Relaxed structures: AlP

In AlP, one Al atom in 18 was replaced by Fe, Cu or Sb. All runs used one cell of 36 atoms, in which the atoms and the lattice relaxed.

Fe substituting for Al in AlP (P63/mmc), 1 in 18, spin-polarized, relaxed in r2SCAN (VASP):
{"group": "R-3m", "cell": {"a": 10.773, "c": 17.032}, "sites": [["Al", "3b", 0, 0, 0.5], ["Al", "6c", 0, 0, 0.1625], ["Al", "6c", 0, 0, 0.3322], ["Al", "18f", 0, 0.3343, 0], ["Al", "18g", 0, 0.3316, 0.5], ["Fe", "3a", 0, 0, 0], ["P", "18h", 0.1103, 0.5552, 0.5853], ["P", "18h", 0.1107, 0.2214, 0.5836], ["P", "18h", 0.1107, 0.2215, 0.2488]]}

Fe substituting for Al in AlP (P63/mmc), 1 in 18, spin-polarized, relaxed in PBEsol (VASP):
{"group": "R-3m", "cell": {"a": 10.737, "c": 16.905}, "sites": [["Al", "3b", 0, 0, 0.5], ["Al", "6c", 0, 0, 0.16], ["Al", "6c", 0, 0, 0.3327], ["Al", "18f", 0, 0.3367, 0], ["Al", "18g", 0, 0.3367, 0.5], ["Fe", "3a", 0, 0, 0], ["P", "18h", 0.1094, 0.2188, 0.9246], ["P", "18h", 0.1097, 0.2194, 0.2472], ["P", "18h", 0.1108, 0.2216, 0.5829]]}

Cu substituting for Al in AlP (P63/mmc), 1 in 18, relaxed in r2SCAN (VASP):
{"group": "R-3m", "cell": {"a": 10.768, "c": 17.06}, "sites": [["Al", "3b", 0, 0, 0.5], ["Al", "6c", 0, 0, 0.1626], ["Al", "6c", 0, 0, 0.3323], ["Al", "18f", 0, 0.3334, 0], ["Al", "18g", 0, 0.3316, 0.5], ["Cu", "3a", 0, 0, 0], ["P", "18h", 0.1103, 0.5552, 0.5837], ["P", "18h", 0.1109, 0.2217, 0.2497], ["P", "18h", 0.1109, 0.2218, 0.5835]]}

Cu substituting for Al in AlP (P63/mmc), 1 in 18, relaxed in PBEsol (VASP):
{"group": "R-3m", "cell": {"a": 10.709, "c": 17.179}, "sites": [["Al", "3b", 0, 0, 0.5], ["Al", "6c", 0, 0, 0.1629], ["Al", "6c", 0, 0, 0.3328], ["Al", "18f", 0, 0.3337, 0], ["Al", "18g", 0, 0.3325, 0.5], ["Cu", "3a", 0, 0, 0], ["P", "18h", 0.1106, 0.2212, 0.2495], ["P", "18h", 0.111, 0.2219, 0.5834], ["P", "18h", 0.1111, 0.2221, 0.918]]}

Sb substituting for Al in AlP (P63/mmc), 1 in 18, relaxed in r2SCAN (VASP):
{"group": "R-3m", "cell": {"a": 10.805, "c": 17.423}, "sites": [["Al", "3b", 0, 0, 0.5], ["Al", "6c", 0, 0, 0.1735], ["Al", "6c", 0, 0, 0.3352], ["Al", "18f", 0, 0.3352, 0], ["Al", "18g", 0, 0.3271, 0.5], ["P", "18h", 0.1046, 0.5523, 0.5788], ["P", "18h", 0.1093, 0.5546, 0.9176], ["P", "18h", 0.1107, 0.2214, 0.5837], ["Sb", "3a", 0, 0, 0]]}

Sb substituting for Al in AlP (P63/mmc), 1 in 18, relaxed in PBEsol (VASP):
{"group": "R-3m", "cell": {"a": 10.772, "c": 17.462}, "sites": [["Al", "3b", 0, 0, 0.5], ["Al", "6c", 0, 0, 0.1725], ["Al", "6c", 0, 0, 0.3344], ["Al", "18f", 0, 0.3344, 0], ["Al", "18g", 0, 0.3264, 0.5], ["P", "18h", 0.1041, 0.552, 0.5784], ["P", "18h", 0.1092, 0.5546, 0.9175], ["P", "18h", 0.1105, 0.221, 0.584], ["Sb", "3a", 0, 0, 0]]}
